Relaxed point defects in Li3TaSe4 (I-43m)

Each is one defect in a periodic cell, named by the atoms that it adds and removes. Nearby atoms may have rearranged, and its site needn't be the most stable one. Unless it was free, the lattice is the bulk crystal's, which may come from another functional.

One Se vacancy (Li24Se31Ta8, charge +2), loosely relaxed in r2SCAN:
63
Lattice="0 0 -10.8427 0 10.8427 0 10.8427 0 0" pbc="T T T"
Ta 1.43 1.449 -9.965
Se 9.665 1.227 -9.602
Se 1.218 9.674 -9.604
Se 9.567 6.909 -9.515
Se 6.912 9.574 -9.517
Se 3.799 1.236 -9.39
Li 6.761 1.461 -9.358
Se 1.23 3.825 -9.406
Li 3.934 3.942 -9.402
Li 9.352 4.036 -9.394
Se 6.689 4.111 -9.368
Se 4.113 6.702 -9.366
Li 1.461 6.773 -9.351
Li 6.856 6.863 -9.414
Li 4.037 9.363 -9.395
Ta 9.321 9.315 -9.337
Ta 6.934 3.927 -6.945
Ta 3.941 6.957 -6.943
Se 9.685 9.685 -6.917
Li 4.241 1.463 -6.781
Li 9.24 1.472 -6.761
Li 1.407 4.254 -6.787
Li 9.455 6.925 -6.808
Li 1.469 9.244 -6.753
Li 6.924 9.447 -6.812
Se 6.747 1.475 -6.713
Se 9.369 4.103 -6.719
Se 6.651 6.656 -6.653
Se 1.486 6.754 -6.707
Se 4.102 9.386 -6.719
Se 4.185 4.184 -6.65
Se 1.466 4.091 -4.161
Se 6.627 4.181 -4.195
Se 4.183 6.632 -4.194
Li 1.476 1.473 -4.088
Se 4.095 1.454 -4.147
Se 9.346 6.707 -4.122
Se 6.706 9.361 -4.117
Li 6.848 1.411 -3.999
Li 9.398 3.984 -3.965
Li 1.401 6.843 -4.003
Li 3.979 9.388 -3.958
Li 9.373 9.372 -4.041
Se 9.539 1.288 -3.929
Ta 3.915 3.899 -3.905
Ta 6.913 6.932 -3.889
Se 1.283 9.541 -3.929
Se 1.307 1.315 -1.508
Ta 9.25 1.524 -1.509
Se 4.106 4.108 -1.477
Li 1.432 4.159 -1.451
Se 6.717 6.723 -1.459
Li 9.368 6.819 -1.461
Ta 1.51 9.248 -1.507
Li 6.812 9.373 -1.454
Li 4.158 1.435 -1.43
Li 6.861 4.025 -1.425
Li 4.023 6.868 -1.419
Se 6.865 1.3 -1.272
Se 9.54 3.934 -1.289
Se 1.297 6.862 -1.273
Se 3.921 9.549 -1.281
Se 9.671 9.675 -1.193

One Se vacancy (Li24Se31Ta8, charge -2), loosely relaxed in r2SCAN:
63
Lattice="0 0 -10.8427 0 10.8427 0 10.8427 0 0" pbc="T T T"
Ta 1.209 1.215 -10.042
Li 6.474 1.448 -9.596
Li 1.45 6.481 -9.595
Li 9.477 4.057 -9.465
Se 9.537 6.904 -9.485
Li 4.061 9.481 -9.468
Se 6.907 9.54 -9.485
Se 9.554 1.239 -9.44
Se 3.762 1.256 -9.433
Se 1.255 3.769 -9.442
Li 3.852 3.857 -9.433
Se 6.708 4.143 -9.406
Se 4.144 6.717 -9.406
Li 6.86 6.864 -9.42
Ta 9.319 9.315 -9.358
Se 1.234 9.561 -9.439
Ta 6.947 3.92 -6.99
Ta 3.932 6.965 -6.989
Li 4.209 1.471 -6.909
Li 1.43 4.219 -6.914
Se 9.636 9.638 -6.891
Se 6.719 1.485 -6.785
Se 1.494 6.723 -6.782
Li 9.456 6.961 -6.8
Li 6.96 9.446 -6.802
Se 9.366 4.102 -6.733
Se 4.209 4.21 -6.681
Se 6.658 6.664 -6.693
Se 4.099 9.38 -6.735
Li 9.202 1.424 -6.422
Li 1.421 9.205 -6.42
Li 1.247 1.264 -4.199
Se 4.111 1.469 -4.223
Se 1.476 4.112 -4.234
Se 6.636 4.195 -4.232
Se 4.193 6.643 -4.231
Se 9.336 6.701 -4.16
Se 6.698 9.351 -4.156
Li 9.532 9.531 -4.11
Se 9.514 1.316 -3.902
Li 6.929 1.402 -3.872
Ta 3.895 3.884 -3.94
Li 9.42 3.882 -3.9
Li 1.388 6.938 -3.872
Ta 6.909 6.927 -3.88
Li 3.877 9.416 -3.9
Se 1.314 9.526 -3.904
Se 1.437 1.443 -1.72
Li 6.913 3.859 -1.464
Se 4.118 4.121 -1.527
Li 9.56 6.639 -1.504
Se 6.735 6.741 -1.474
Li 3.848 6.915 -1.461
Li 6.627 9.567 -1.498
Se 7.024 1.297 -1.287
Li 4.386 1.35 -1.288
Se 9.552 3.95 -1.267
Li 1.347 4.391 -1.301
Se 1.289 7.029 -1.288
Se 3.943 9.556 -1.268
Ta 9.738 1.437 -1.202
Se 9.608 9.613 -1.179
Ta 1.429 9.744 -1.201

One Se vacancy (Li24Se31Ta8, charge +1, atomic moments summing to 0.7 μB), relaxed in r2SCAN:
63
Lattice="0 0 -10.8427 0 10.8427 0 10.8427 0 0" pbc="T T T"
Ta 1.445 1.39 -9.973
Se 9.67 1.223 -9.601
Se 1.22 9.629 -9.552
Li 1.474 6.693 -9.488
Se 9.553 6.908 -9.509
Se 6.895 9.571 -9.501
Se 3.83 1.243 -9.396
Li 6.747 1.453 -9.364
Se 1.244 3.797 -9.409
Li 3.902 3.933 -9.403
Li 9.4 4.027 -9.396
Se 6.7 4.107 -9.374
Se 4.139 6.705 -9.382
Li 6.857 6.866 -9.406
Li 4.014 9.376 -9.401
Ta 9.304 9.31 -9.35
Ta 6.942 3.933 -6.954
Ta 3.929 6.946 -6.963
Se 9.661 9.688 -6.918
Li 4.243 1.455 -6.79
Li 1.429 4.226 -6.824
Se 1.484 6.727 -6.75
Li 9.477 6.952 -6.809
Li 6.938 9.457 -6.805
Se 6.748 1.477 -6.716
Li 9.242 1.469 -6.727
Se 9.371 4.102 -6.717
Se 4.19 4.18 -6.659
Se 6.65 6.648 -6.662
Se 4.098 9.372 -6.721
Li 1.442 9.223 -6.571
Se 4.12 1.458 -4.153
Se 1.461 4.056 -4.183
Se 6.627 4.178 -4.2
Se 4.18 6.627 -4.204
Li 1.501 1.366 -4.102
Se 9.339 6.691 -4.141
Se 6.71 9.351 -4.123
Li 9.447 9.356 -4.059
Li 6.836 1.398 -3.99
Li 9.393 3.984 -3.95
Li 1.375 6.905 -3.955
Li 3.91 9.388 -3.965
Se 9.51 1.293 -3.932
Ta 3.895 3.904 -3.909
Ta 6.907 6.923 -3.885
Se 1.285 9.537 -3.916
Se 1.294 1.311 -1.541
Ta 9.243 1.508 -1.513
Se 4.097 4.111 -1.485
Se 6.723 6.721 -1.461
Li 9.448 6.81 -1.482
Li 6.814 9.381 -1.457
Li 4.145 1.437 -1.433
Li 6.863 4.024 -1.441
Li 1.404 4.289 -1.418
Li 3.937 6.879 -1.436
Ta 1.562 9.45 -1.357
Se 6.85 1.313 -1.268
Se 9.534 3.928 -1.282
Se 1.292 6.946 -1.306
Se 3.996 9.569 -1.283
Se 9.629 9.687 -1.18

One Ta vacancy (Li24Se32Ta7, charge -5), relaxed in r2SCAN:
63
Lattice="0 0 -10.8427 0 10.8427 0 10.8427 0 0" pbc="T T T"
Se 9.452 1.174 -9.667
Se 1.178 9.45 -9.671
Li 6.712 1.284 -9.554
Se 9.446 6.887 -9.582
Se 6.906 9.447 -9.587
Se 4.224 1.319 -9.527
Se 1.319 4.222 -9.53
Li 1.286 6.711 -9.542
Li 3.722 3.724 -9.413
Li 9.714 3.968 -9.356
Li 6.864 6.868 -9.385
Li 4 9.715 -9.359
Se 6.785 4.152 -9.326
Se 4.154 6.783 -9.331
Ta 9.422 9.393 -9.332
Li 3.725 1.428 -7.124
Li 1.409 3.714 -7.131
Li 9.464 6.84 -6.968
Li 6.848 9.458 -6.977
Li 9.72 1.486 -6.88
Ta 6.961 3.909 -6.933
Ta 3.92 6.965 -6.936
Se 9.532 9.524 -6.9
Li 1.491 9.711 -6.896
Se 6.785 1.515 -6.691
Se 9.394 4.18 -6.66
Se 1.525 6.778 -6.687
Se 4.185 9.396 -6.667
Se 1.324 1.315 -6.62
Se 4.253 4.247 -6.594
Se 6.684 6.684 -6.622
Se 6.683 4.219 -4.157
Se 4.223 6.684 -4.158
Li 1.295 1.305 -4.131
Se 4.155 1.512 -4.058
Se 1.524 4.155 -4.059
Se 9.366 6.721 -4.12
Se 6.721 9.375 -4.117
Li 6.869 1.456 -3.981
Li 9.464 3.87 -4
Li 1.452 6.858 -3.979
Se 1.258 9.444 -3.96
Li 9.429 9.434 -3.997
Li 3.881 9.459 -3.997
Se 9.451 1.258 -3.948
Ta 3.92 3.907 -3.874
Ta 6.942 6.952 -3.889
Se 6.72 6.724 -1.466
Ta 1.497 9.393 -1.466
Se 1.176 1.171 -1.394
Se 6.896 1.255 -1.399
Ta 9.398 1.507 -1.441
Li 6.846 3.871 -1.384
Se 4.183 4.178 -1.444
Li 3.871 6.847 -1.383
Li 9.43 6.845 -1.407
Se 1.252 6.894 -1.396
Li 6.84 9.435 -1.4
Se 9.527 3.94 -1.317
Se 3.93 9.527 -1.318
Se 9.575 9.568 -1.276
Li 3.956 1.482 -1.128
Li 1.487 3.943 -1.135

One Ta vacancy (Li24Se32Ta7, charge -4, atomic moments summing to 0.6 μB), loosely relaxed in r2SCAN:
63
Lattice="0 0 -10.8427 0 10.8427 0 10.8427 0 0" pbc="T T T"
Se 9.44 1.173 -9.668
Se 1.172 9.441 -9.666
Se 9.455 6.876 -9.576
Se 6.902 9.453 -9.582
Se 4.146 1.34 -9.501
Li 6.728 1.314 -9.524
Se 1.339 4.138 -9.501
Li 1.321 6.728 -9.504
Li 3.828 3.83 -9.387
Li 9.674 3.955 -9.358
Se 4.15 6.769 -9.351
Li 6.855 6.858 -9.387
Li 3.986 9.676 -9.366
Se 6.769 4.147 -9.348
Ta 9.427 9.391 -9.347
Li 3.837 1.454 -7.011
Li 1.44 3.832 -7.012
Li 9.446 6.847 -6.956
Li 6.856 9.44 -6.967
Li 9.676 1.485 -6.887
Ta 6.961 3.897 -6.945
Ta 3.909 6.969 -6.947
Se 9.536 9.526 -6.908
Li 1.487 9.671 -6.912
Se 1.345 1.34 -6.71
Se 6.772 1.493 -6.695
Se 9.399 4.178 -6.663
Se 1.504 6.766 -6.689
Se 4.182 9.406 -6.669
Se 4.256 4.25 -6.591
Se 6.671 6.673 -6.629
Se 6.67 4.213 -4.168
Se 4.217 6.673 -4.168
Li 1.33 1.341 -4.113
Se 4.151 1.492 -4.074
Se 1.502 4.152 -4.074
Se 9.36 6.718 -4.124
Se 6.716 9.37 -4.122
Se 9.462 1.264 -3.956
Li 6.863 1.454 -3.993
Li 9.446 3.882 -3.992
Li 1.449 6.848 -3.988
Li 3.895 9.439 -3.989
Li 9.417 9.426 -4.003
Se 1.264 9.453 -3.975
Ta 3.908 3.896 -3.872
Ta 6.94 6.952 -3.89
Se 6.716 6.72 -1.472
Ta 1.483 9.394 -1.468
Se 1.175 1.17 -1.404
Se 6.89 1.262 -1.395
Ta 9.403 1.496 -1.435
Li 6.853 3.883 -1.403
Se 4.179 4.174 -1.435
Li 9.42 6.839 -1.417
Se 1.259 6.88 -1.389
Li 3.884 6.855 -1.402
Li 6.833 9.426 -1.409
Se 9.53 3.932 -1.314
Se 3.922 9.53 -1.318
Se 9.58 9.57 -1.278
Li 3.95 1.476 -1.163
Li 1.481 3.939 -1.168

One interstitial Se atom (Li24Se33Ta8, charge -2), loosely relaxed in r2SCAN:
65
Lattice="0 0 -10.8427 0 10.8427 0 10.8427 0 0" pbc="T T T"
Li 6.419 0.922 -9.768
Se 9.77 1.219 -9.773
Ta 9.745 9.174 -9.735
Se 3.958 1.388 -9.571
Se 1.328 4.064 -9.553
Se 9.635 6.754 -9.636
Li 4.362 9.37 -9.574
Se 7.07 9.385 -9.641
Li 6.894 6.891 -9.47
Se 1.428 9.645 -9.513
Ta 1.51 1.658 -9.431
Li 4.047 4.047 -9.373
Se 6.677 4.3 -9.35
Se 4.112 6.749 -9.38
Li 1.474 6.9 -9.392
Li 9.328 4.004 -9.327
Se 7.77 1.488 -7.797
Se 9.637 9.387 -7.07
Se 1.285 1.382 -6.968
Li 3.761 1.451 -6.983
Ta 3.933 7.012 -6.96
Li 7.031 9.299 -7.026
Ta 6.942 3.836 -6.925
Li 9.461 6.889 -6.896
Li 1.349 4.027 -6.831
Se 4.143 9.422 -6.753
Se 9.358 4.289 -6.668
Se 1.508 6.724 -6.715
Se 4.2 4.269 -6.631
Se 6.644 6.651 -6.644
Li 1.351 9.383 -6.5
Li 9.753 0.939 -6.449
Se 6.106 1.53 -6.113
Li 9.572 9.364 -4.37
Se 6.642 4.26 -4.191
Se 4.188 6.725 -4.191
Li 1.448 1.371 -4.072
Se 1.461 4.207 -4.112
Se 9.365 6.742 -4.117
Se 6.759 9.429 -4.126
Se 9.568 1.388 -3.969
Se 4.047 1.573 -4.033
Li 9.373 4.049 -4.031
Li 1.442 7.031 -4.006
Ta 3.881 4.025 -3.863
Ta 6.94 7.01 -3.939
Li 3.9 9.497 -3.902
Se 1.307 9.587 -3.862
Li 6.97 1.388 -3.764
Ta 9.427 1.654 -1.53
Li 1.473 4.05 -1.461
Se 6.719 6.723 -1.51
Li 9.389 6.902 -1.484
Li 4.01 7.036 -1.451
Li 4.071 1.379 -1.436
Se 4.121 4.217 -1.447
Li 6.492 9.383 -1.353
Se 9.523 9.667 -1.414
Se 1.263 1.287 -1.26
Se 6.969 1.408 -1.282
Li 6.849 4.041 -1.299
Se 9.573 4.061 -1.325
Se 1.332 6.827 -1.33
Se 3.862 9.594 -1.31
Ta 1.218 9.245 -1.213

One interstitial Li atom (Li25Se32Ta8, charge +1), relaxed in r2SCAN:
65
Lattice="0 0 -10.8427 0 10.8427 0 10.8427 0 0" pbc="T T T"
Se 9.617 1.23 -9.615
Se 3.921 1.302 -9.571
Se 6.922 9.538 -9.565
Se 1.224 9.608 -9.618
Se 1.291 3.961 -9.549
Se 9.552 6.88 -9.545
Li 6.827 1.406 -9.396
Li 3.963 3.966 -9.448
Li 9.415 3.984 -9.405
Se 6.727 4.126 -9.393
Se 4.118 6.709 -9.391
Li 1.43 6.858 -9.409
Li 6.88 6.874 -9.44
Li 4.016 9.427 -9.398
Ta 1.484 1.539 -9.346
Ta 9.357 9.301 -9.338
Li 3.844 1.646 -7.007
Ta 6.962 3.985 -6.983
Ta 3.885 6.863 -6.979
Li 7.006 9.2 -6.996
Se 1.277 1.306 -6.911
Li 1.385 3.971 -6.877
Li 9.461 6.871 -6.876
Se 9.574 9.537 -6.906
Li 9.397 1.426 -6.837
Li 1.452 9.418 -6.837
Se 6.733 1.522 -6.735
Se 9.372 4.14 -6.721
Se 6.643 6.63 -6.657
Se 1.471 6.705 -6.722
Se 4.115 9.323 -6.739
Se 4.206 4.213 -6.643
Li 5.424 0.003 -5.42
Se 6.648 4.207 -4.192
Se 4.195 6.631 -4.195
Se 4.119 1.526 -4.103
Se 1.47 4.129 -4.119
Se 9.373 6.709 -4.121
Se 6.724 9.312 -4.112
Li 1.454 1.414 -4.008
Li 9.458 3.974 -3.964
Li 1.392 6.869 -3.968
Li 9.389 9.425 -4.002
Se 9.568 1.309 -3.935
Ta 3.879 3.985 -3.863
Ta 6.961 6.849 -3.862
Se 1.281 9.535 -3.934
Li 7.003 1.64 -3.837
Li 3.853 9.203 -3.835
Ta 9.359 1.539 -1.501
Se 4.122 4.135 -1.457
Se 6.727 6.713 -1.454
Ta 1.493 9.302 -1.5
Li 4.02 1.418 -1.443
Li 1.436 3.984 -1.434
Li 6.886 3.968 -1.399
Li 3.964 6.876 -1.4
Li 9.417 6.858 -1.433
Li 6.833 9.433 -1.449
Se 6.922 1.305 -1.275
Se 9.557 3.958 -1.293
Se 1.295 6.881 -1.297
Se 3.927 9.539 -1.269
Se 1.228 1.23 -1.231
Se 9.626 9.618 -1.221

One interstitial Ta atom (Li24Se32Ta9, charge +5), loosely relaxed in r2SCAN:
65
Lattice="0 0 -10.8427 0 10.8427 0 10.8427 0 0" pbc="T T T"
Ta 9.36 9.261 -9.721
Se 3.993 1.309 -9.576
Se 1.286 3.939 -9.557
Li 6.829 6.891 -9.565
Se 6.932 9.553 -9.573
Se 1.168 9.657 -9.595
Se 9.538 1.232 -9.52
Li 6.733 1.353 -9.516
Li 3.935 4.02 -9.474
Se 9.55 6.895 -9.513
Ta 1.607 1.53 -9.393
Se 6.72 4.095 -9.362
Li 9.437 4.13 -9.364
Se 4.142 6.713 -9.364
Li 1.495 6.799 -9.441
Li 3.942 9.376 -9.361
Li 6.442 9.184 -7.212
Li 9.826 1.777 -7.062
Ta 6.913 4.305 -7.001
Ta 3.819 6.878 -6.954
Se 1.386 1.268 -6.946
Li 3.945 1.281 -6.859
Li 1.492 3.939 -6.891
Se 9.51 9.592 -6.897
Li 9.539 6.748 -6.768
Se 6.77 1.472 -6.66
Se 9.335 4.149 -6.707
Se 1.435 6.693 -6.738
Se 6.728 6.742 -6.655
Se 4.046 9.321 -6.69
Li 1.487 9.407 -6.707
Se 4.262 4.177 -6.597
Ta 8.128 10.829 -5.42
Se 4.038 1.52 -4.152
Se 6.719 4.108 -4.192
Se 4.255 6.661 -4.242
Se 6.762 9.357 -4.156
Li 1.48 1.432 -4.139
Se 1.42 4.144 -4.11
Li 9.516 4.08 -4.064
Se 9.343 6.684 -4.121
Li 1.481 6.897 -3.96
Li 3.938 9.551 -3.985
Se 9.5 1.242 -3.943
Ta 3.805 3.966 -3.89
Se 1.381 9.569 -3.905
Ta 6.916 6.549 -3.84
Li 9.821 9.063 -3.758
Li 6.444 1.663 -3.66
Li 3.943 1.467 -1.486
Se 4.134 4.135 -1.483
Se 6.711 6.744 -1.477
Li 9.431 6.704 -1.462
Ta 1.602 9.306 -1.458
Li 1.487 4.045 -1.403
Li 3.929 6.824 -1.372
Se 6.925 1.291 -1.278
Li 6.82 3.949 -1.277
Se 9.541 3.943 -1.321
Se 1.281 6.895 -1.289
Se 3.99 9.528 -1.272
Li 6.723 9.49 -1.328
Se 9.548 9.612 -1.314
Se 1.157 1.178 -1.249
Ta 9.348 1.58 -1.11

One interstitial Ta atom (Li24Se32Ta9, charge +4, atomic moments summing to 0.7 μB), loosely relaxed in r2SCAN:
65
Lattice="0 0 -10.8427 0 10.8427 0 10.8427 0 0" pbc="T T T"
Ta 9.335 9.389 -9.793
Se 4.013 1.311 -9.573
Se 1.289 3.927 -9.553
Li 6.904 6.892 -9.568
Se 6.889 9.543 -9.595
Se 1.175 9.656 -9.613
Li 6.763 1.342 -9.506
Li 3.935 4.021 -9.478
Li 9.442 4.239 -9.47
Se 9.557 6.958 -9.492
Se 9.536 1.228 -9.443
Ta 1.627 1.522 -9.392
Se 6.71 4.099 -9.367
Se 4.135 6.705 -9.367
Li 1.427 6.797 -9.429
Li 3.941 9.371 -9.369
Li 6.448 9.163 -7.233
Li 9.853 1.757 -6.975
Ta 6.925 4.295 -6.998
Ta 3.814 6.876 -6.96
Se 1.408 1.253 -6.937
Li 1.502 3.929 -6.896
Se 9.486 9.571 -6.877
Li 3.959 1.279 -6.849
Li 9.524 6.741 -6.845
Se 6.739 1.5 -6.69
Se 9.341 4.142 -6.706
Se 1.429 6.69 -6.72
Se 6.716 6.732 -6.653
Se 4.048 9.323 -6.697
Li 1.476 9.403 -6.719
Se 4.261 4.181 -6.603
Ta 8.091 10.826 -5.424
Se 6.706 4.121 -4.195
Se 4.248 6.657 -4.236
Li 1.473 1.436 -4.127
Se 4.045 1.517 -4.144
Se 1.416 4.145 -4.126
Se 9.353 6.69 -4.118
Se 6.729 9.331 -4.131
Se 9.469 1.253 -3.97
Li 9.499 4.082 -3.988
Li 1.492 6.906 -3.953
Li 3.952 9.554 -3.991
Ta 3.803 3.968 -3.885
Se 1.403 9.585 -3.912
Ta 6.933 6.562 -3.842
Li 9.846 9.084 -3.84
Li 6.462 1.686 -3.646
Li 3.95 1.472 -1.478
Se 4.13 4.139 -1.48
Se 6.698 6.738 -1.477
Ta 1.617 9.312 -1.459
Li 1.422 4.046 -1.415
Li 3.93 6.825 -1.367
Se 9.55 9.617 -1.386
Se 6.885 1.297 -1.26
Li 6.894 3.944 -1.279
Se 9.55 3.884 -1.342
Li 9.435 6.6 -1.35
Se 1.286 6.909 -1.29
Se 4.004 9.529 -1.273
Li 6.751 9.498 -1.344
Se 1.165 1.183 -1.229
Ta 9.327 1.457 -1.035

Se in place of one Li atom (Li23Se33Ta8, charge +1), loosely relaxed in r2SCAN:
64
Lattice="0 0 -10.8427 0 10.8427 0 10.8427 0 0" pbc="T T T"
Se 9.594 1.232 -9.617
Se 3.932 1.352 -9.578
Se 1.372 3.935 -9.574
Se 4.362 4.352 -9.595
Se 1.231 9.581 -9.62
Li 9.622 3.978 -9.534
Li 1.456 6.83 -9.452
Li 6.908 6.903 -9.526
Se 9.548 6.87 -9.542
Se 6.896 9.539 -9.542
Li 4.046 9.642 -9.546
Li 6.818 1.426 -9.439
Ta 1.488 1.495 -9.353
Ta 9.33 9.296 -9.342
Se 6.704 4.184 -9.213
Se 4.201 6.697 -9.229
Se 1.269 1.268 -6.928
Li 3.925 1.426 -6.92
Li 9.398 1.414 -6.866
Li 1.411 3.929 -6.918
Se 9.315 4.123 -6.855
Li 9.393 6.878 -6.863
Se 4.13 9.314 -6.87
Li 1.416 9.39 -6.87
Li 6.895 9.368 -6.872
Se 9.546 9.53 -6.909
Se 6.695 1.422 -6.687
Se 1.448 6.689 -6.712
Ta 6.923 3.829 -6.561
Se 4.218 4.212 -6.599
Se 6.637 6.631 -6.565
Ta 3.858 6.931 -6.557
Se 4.055 1.356 -4.181
Se 1.363 4.062 -4.2
Ta 3.772 3.762 -4.095
Se 6.655 4.163 -4.088
Se 4.163 6.671 -4.089
Se 9.391 6.719 -4.128
Se 6.717 9.401 -4.125
Li 1.366 1.368 -3.994
Li 9.441 3.965 -3.99
Li 1.367 6.839 -3.952
Li 3.957 9.435 -3.969
Li 9.424 9.415 -4.023
Se 1.286 9.509 -3.954
Se 9.511 1.288 -3.945
Li 6.836 1.375 -3.921
Ta 6.975 6.99 -3.948
Se 4.133 4.171 -1.742
Li 4.001 1.522 -1.457
Ta 9.316 1.522 -1.515
Li 1.5 3.988 -1.477
Se 6.713 6.716 -1.5
Ta 1.496 9.299 -1.522
Li 9.384 6.852 -1.445
Li 6.833 9.392 -1.426
Se 6.877 1.298 -1.278
Li 6.831 3.981 -1.29
Se 9.541 3.951 -1.308
Se 1.29 6.864 -1.298
Li 3.977 6.853 -1.294
Se 3.93 9.543 -1.306
Se 1.197 1.201 -1.243
Se 9.612 9.611 -1.216

Se in place of one Li atom (Li23Se33Ta8, charge +3), loosely relaxed in r2SCAN:
64
Lattice="0 0 -10.8427 0 10.8427 0 10.8427 0 0" pbc="T T T"
Se 9.526 1.31 -9.576
Se 3.855 1.411 -9.554
Se 9.562 6.925 -9.57
Se 1.299 9.542 -9.574
Se 6.918 9.573 -9.573
Se 1.4 3.869 -9.541
Li 9.272 4.264 -9.45
Li 6.846 6.859 -9.499
Li 6.74 1.426 -9.422
Se 6.698 4.08 -9.422
Li 1.417 6.743 -9.411
Se 4.075 6.713 -9.419
Li 4.251 9.279 -9.446
Se 3.829 3.831 -9.258
Ta 9.32 9.324 -9.318
Ta 1.157 1.174 -9.248
Ta 7.003 3.904 -6.972
Ta 3.906 7.018 -6.973
Se 4.197 4.201 -6.857
Li 9.398 6.905 -6.878
Li 6.894 9.41 -6.879
Se 9.543 9.551 -6.904
Se 1.312 1.319 -6.846
Li 4.054 1.273 -6.759
Li 9.377 1.435 -6.792
Li 1.26 4.062 -6.755
Se 9.396 4.143 -6.795
Li 1.425 9.38 -6.789
Se 4.132 9.413 -6.792
Se 6.722 1.49 -6.742
Se 6.632 6.643 -6.724
Se 1.491 6.727 -6.735
Se 6.549 4.183 -4.311
Se 4.178 6.558 -4.308
Se 9.342 6.693 -4.174
Se 6.689 9.361 -4.17
Se 4.141 1.515 -4.1
Se 1.515 4.149 -4.1
Li 6.86 1.412 -3.983
Se 9.563 1.358 -4.009
Li 1.395 6.865 -3.981
Ta 6.923 6.943 -3.97
Li 9.379 9.382 -4.041
Se 1.345 9.568 -4.006
Li 1.48 1.486 -3.933
Li 9.574 4.044 -3.917
Li 4.033 9.56 -3.918
Ta 3.922 3.923 -3.728
Ta 9.379 1.509 -1.618
Ta 1.494 9.38 -1.611
Li 4.126 1.414 -1.457
Li 1.408 4.126 -1.452
Se 6.688 6.7 -1.544
Li 9.377 6.801 -1.507
Li 6.797 9.388 -1.505
Li 6.959 3.967 -1.424
Se 4.154 4.158 -1.393
Li 3.957 6.966 -1.419
Se 6.955 1.293 -1.32
Se 1.284 6.956 -1.317
Se 1.207 1.221 -1.215
Se 9.612 3.941 -1.228
Se 3.927 9.623 -1.222
Se 9.661 9.672 -1.18

Se in place of one Li atom (Li23Se33Ta8, charge -1), loosely relaxed in r2SCAN:
64
Lattice="0 0 -10.8427 0 10.8427 0 10.8427 0 0" pbc="T T T"
Se 3.738 5.473 -10.145
Se 9.593 1.153 -9.64
Se 3.904 1.407 -9.621
Se 1.054 3.863 -9.554
Se 1.209 9.553 -9.624
Li 1.532 6.765 -9.519
Li 6.968 6.884 -9.467
Se 9.579 6.869 -9.527
Se 6.925 9.594 -9.523
Li 3.818 9.745 -9.538
Ta 1.465 1.509 -9.372
Li 6.679 1.517 -9.426
Se 6.777 4.172 -9.357
Li 9.336 3.947 -9.301
Ta 9.324 9.311 -9.284
Se 4.426 7.35 -8.991
Li 3.935 1.55 -7.029
Ta 6.948 3.918 -6.966
Se 1.278 1.26 -6.926
Li 9.407 1.463 -6.895
Li 1.426 3.922 -6.918
Li 9.44 6.827 -6.872
Li 1.46 9.402 -6.852
Se 9.551 9.517 -6.859
Se 6.728 1.487 -6.754
Li 6.887 9.406 -6.817
Se 9.395 4.127 -6.669
Se 4.243 4.266 -6.725
Se 1.49 6.702 -6.719
Se 4.159 9.417 -6.556
Se 6.695 6.649 -6.515
Ta 3.9 6.986 -6.515
Se 4.073 1.359 -4.363
Se 6.656 4.159 -4.202
Li 1.393 1.41 -4.079
Se 1.474 4.082 -4.135
Se 9.444 6.668 -4.069
Se 6.754 9.295 -4.057
Se 9.518 1.24 -3.968
Li 6.842 1.409 -3.997
Ta 3.901 3.764 -4.045
Li 9.429 3.889 -3.992
Se 4.189 6.629 -4.004
Li 1.389 6.856 -4.01
Li 9.401 9.376 -3.957
Se 1.277 9.526 -3.957
Ta 7.042 6.865 -3.852
Li 3.968 9.438 -3.916
Se 4.261 3.787 -1.668
Li 3.965 1.254 -1.554
Ta 9.318 1.473 -1.533
Ta 1.454 9.264 -1.524
Li 1.569 3.899 -1.435
Li 6.891 3.911 -1.353
Se 6.745 6.638 -1.418
Li 3.978 6.814 -1.393
Li 9.373 6.801 -1.373
Se 1.215 6.859 -1.374
Li 6.847 9.314 -1.414
Se 1.198 1.18 -1.267
Se 6.89 1.22 -1.316
Se 9.541 3.885 -1.314
Se 3.915 9.474 -1.304
Se 9.599 9.57 -1.222

Se in place of one Li atom (Li23Se33Ta8, charge -3), loosely relaxed in r2SCAN:
64
Lattice="0 0 -10.8427 0 10.8427 0 10.8427 0 0" pbc="T T T"
Se 4.02 5.321 -10.659
Se 9.572 1.183 -9.616
Se 1.181 9.593 -9.595
Se 3.904 1.364 -9.524
Se 1.152 3.883 -9.508
Li 1.743 6.596 -9.467
Se 9.542 6.888 -9.534
Se 6.889 9.568 -9.544
Li 6.729 1.494 -9.399
Se 6.876 4.147 -9.38
Li 6.802 6.873 -9.446
Ta 1.489 1.493 -9.32
Li 9.429 3.934 -9.295
Ta 9.304 9.31 -9.27
Li 3.894 9.633 -9.218
Se 4.221 7.146 -8.949
Ta 7 3.928 -6.979
Se 1.229 1.246 -6.888
Li 9.391 1.45 -6.872
Li 1.421 3.932 -6.87
Se 4.24 4.113 -6.89
Li 9.415 6.819 -6.854
Se 9.495 9.513 -6.854
Li 3.907 1.067 -6.835
Li 1.524 9.361 -6.843
Li 6.682 9.395 -6.84
Se 6.764 1.494 -6.741
Se 9.442 4.112 -6.672
Se 1.361 6.69 -6.695
Ta 3.798 6.641 -6.482
Se 6.68 6.621 -6.549
Se 4.079 9.282 -6.517
Se 4.09 1.535 -4.33
Ta 3.815 4.171 -4.335
Se 6.686 4.202 -4.245
Li 1.534 1.45 -4.057
Se 1.38 4.104 -4.115
Se 9.478 6.714 -4.083
Se 6.754 9.294 -4.081
Li 6.705 1.418 -3.986
Li 9.411 3.93 -3.988
Li 1.414 6.834 -3.992
Li 3.975 9.798 -4.021
Se 9.509 1.266 -3.948
Se 4.192 6.716 -3.948
Ta 7.06 6.851 -3.868
Li 9.376 9.399 -3.937
Se 1.262 9.55 -3.934
Se 4.244 3.679 -1.826
Li 3.978 1.25 -1.641
Ta 9.318 1.507 -1.518
Li 3.955 7.077 -1.455
Ta 1.464 9.333 -1.51
Li 6.78 3.916 -1.374
Se 6.823 6.656 -1.439
Li 9.419 6.836 -1.413
Li 6.843 9.327 -1.444
Se 6.9 1.224 -1.295
Se 9.532 3.919 -1.303
Li 1.744 3.959 -1.338
Se 1.252 6.92 -1.31
Se 3.917 9.568 -1.266
Se 1.195 1.223 -1.232
Se 9.599 9.6 -1.203
